Relaxed surfaces of SrNbO3 (Pnma)

Miller indices refer to the conventional cell with roughly a = 5.7 Å, b = 8.1 Å, c = 5.7 Å. A slab's termination, or an adsorbate's site, needn't be the most stable one. Unless it was free, the lattice is the bulk crystal's, which may come from another functional.

A (010) slab (32 Nb, 96 O and 32 Sr atoms), relaxed in r2SCAN:
160
Lattice="5.6932 0 0 0 22.7523 0 0 0 31.5582" pbc="T T F"
O 2.63 0.037 7.838
O 0.19 2.708 7.806
O 2.761 17.424 7.763
O 0.234 20.243 7.843
Sr 2.755 19.85 7.913
Sr 0.083 0.014 8.015
Sr 2.77 2.73 7.997
Sr 0.013 5.525 7.962
Nb 2.843 17.012 9.503
O 4.323 7.088 9.552
O 4.297 1.383 9.708
O 4.243 4.238 9.653
Nb 2.857 5.793 9.683
O 1.422 7.133 9.665
Nb 5.682 8.625 9.747
O 4.259 9.97 9.716
O 4.28 12.811 9.665
O 4.257 15.639 9.716
Nb 5.682 19.88 9.696
O 4.22 21.295 9.698
Nb 5.682 2.851 9.765
O 1.371 4.317 9.84
O 1.407 9.994 9.832
Nb 2.859 11.43 9.772
O 1.428 12.833 9.777
Nb 5.675 14.22 9.8
O 4.263 18.526 9.763
Nb 2.847 22.737 9.8
O 1.414 15.667 9.854
O 1.475 18.565 9.916
O 1.462 1.465 9.971
O 1.377 21.383 10.01
Sr 2.836 8.57 11.622
Sr 5.692 11.428 11.599
Sr 2.837 14.318 11.59
Sr 5.68 17.11 11.565
O 2.988 5.639 11.735
O 5.573 8.375 11.695
O 2.958 11.407 11.701
O 5.582 14.174 11.712
O 2.985 17.071 11.745
Sr 2.861 19.839 11.735
O 3.032 0.01 11.813
O 5.524 2.824 11.803
Sr 2.837 2.89 11.803
Sr 5.691 5.699 11.755
O 5.543 19.926 11.78
Sr 5.69 22.739 11.829
O 1.592 7.241 13.639
O 1.262 10.083 13.568
O 1.571 12.934 13.639
O 1.277 15.785 13.629
O 1.571 1.553 13.716
O 1.269 4.398 13.668
Nb 0.005 8.501 13.714
Nb 2.843 11.367 13.704
Nb 0.003 14.205 13.731
Nb 2.84 17.045 13.719
O 1.566 18.621 13.693
O 1.283 21.461 13.711
Nb 5.691 2.824 13.811
Nb 2.85 5.668 13.759
O 4.116 9.774 13.769
O 4.418 12.632 13.828
O 4.116 15.485 13.831
Nb 0.003 19.898 13.792
Nb 2.853 22.732 13.825
O 4.113 4.091 13.897
O 4.432 6.922 13.862
O 4.402 18.342 13.885
O 4.139 21.18 13.918
O 4.42 1.258 13.955
Sr 2.858 8.445 15.746
O 0.146 8.538 15.735
Sr 0.008 11.294 15.703
O 2.69 11.342 15.718
O 0.153 14.248 15.741
Sr 2.847 14.159 15.717
Sr 0.004 16.996 15.738
Sr 2.847 2.783 15.841
O 0.153 2.872 15.817
Sr 0.004 5.62 15.82
O 2.696 5.682 15.787
O 2.696 17.058 15.772
Sr 2.858 19.821 15.812
O 0.146 19.914 15.823
O 2.69 22.718 15.84
Sr 0.008 22.67 15.855
O 4.139 9.804 17.64
O 4.42 12.634 17.603
O 4.418 1.256 17.73
O 4.116 4.108 17.727
O 4.402 6.966 17.673
Nb 2.853 11.355 17.733
Nb 5.691 14.2 17.748
O 4.113 15.467 17.662
O 4.432 18.298 17.696
Nb 0.003 2.829 17.827
Nb 2.84 5.669 17.839
Nb 0.003 8.522 17.766
O 1.283 10.084 17.847
O 1.571 12.929 17.843
Nb 2.85 17.044 17.799
Nb 0.005 19.877 17.844
O 4.116 21.15 17.789
O 1.571 1.558 17.919
O 1.277 4.409 17.93
O 1.566 7.245 17.865
O 1.269 15.774 17.89
O 1.592 18.618 17.919
Nb 2.843 22.743 17.854
O 1.262 21.459 17.991
O 3.032 11.387 19.745
Sr 5.69 11.363 19.729
O 5.582 2.798 19.847
O 2.985 5.694 19.814
Sr 2.861 8.463 19.824
O 5.543 8.55 19.778
O 5.524 14.2 19.755
Sr 2.837 14.266 19.755
O 2.988 17.015 19.823
Sr 5.691 17.075 19.803
O 2.958 0.03 19.857
O 5.573 19.751 19.863
Sr 2.836 19.947 19.936
Sr 5.692 0.052 19.959
Sr 2.837 2.942 19.968
Sr 5.68 5.734 19.993
O 1.377 10.007 21.548
O 1.475 7.189 21.642
O 1.462 12.841 21.587
O 1.414 4.291 21.704
O 1.371 15.693 21.719
O 1.407 21.37 21.726
Nb 2.859 0.054 21.786
O 1.428 1.457 21.781
Nb 5.675 2.844 21.759
O 4.257 4.263 21.842
O 4.263 7.15 21.795
Nb 2.847 11.361 21.758
Nb 5.682 14.227 21.793
Nb 5.682 20.001 21.812
O 4.259 21.346 21.842
O 4.28 1.435 21.894
Nb 5.682 8.504 21.862
O 4.22 9.919 21.86
O 4.297 12.759 21.851
O 4.243 15.614 21.905
Nb 2.857 17.169 21.875
O 1.422 18.509 21.893
O 4.323 18.464 22.006
Nb 2.843 5.636 22.055
Sr 0.083 11.39 23.543
Sr 2.755 8.474 23.645
Sr 2.77 14.106 23.562
Sr 0.013 16.902 23.596
O 0.234 8.867 23.715
O 2.63 11.413 23.72
O 2.761 6.048 23.795
O 0.19 14.084 23.752
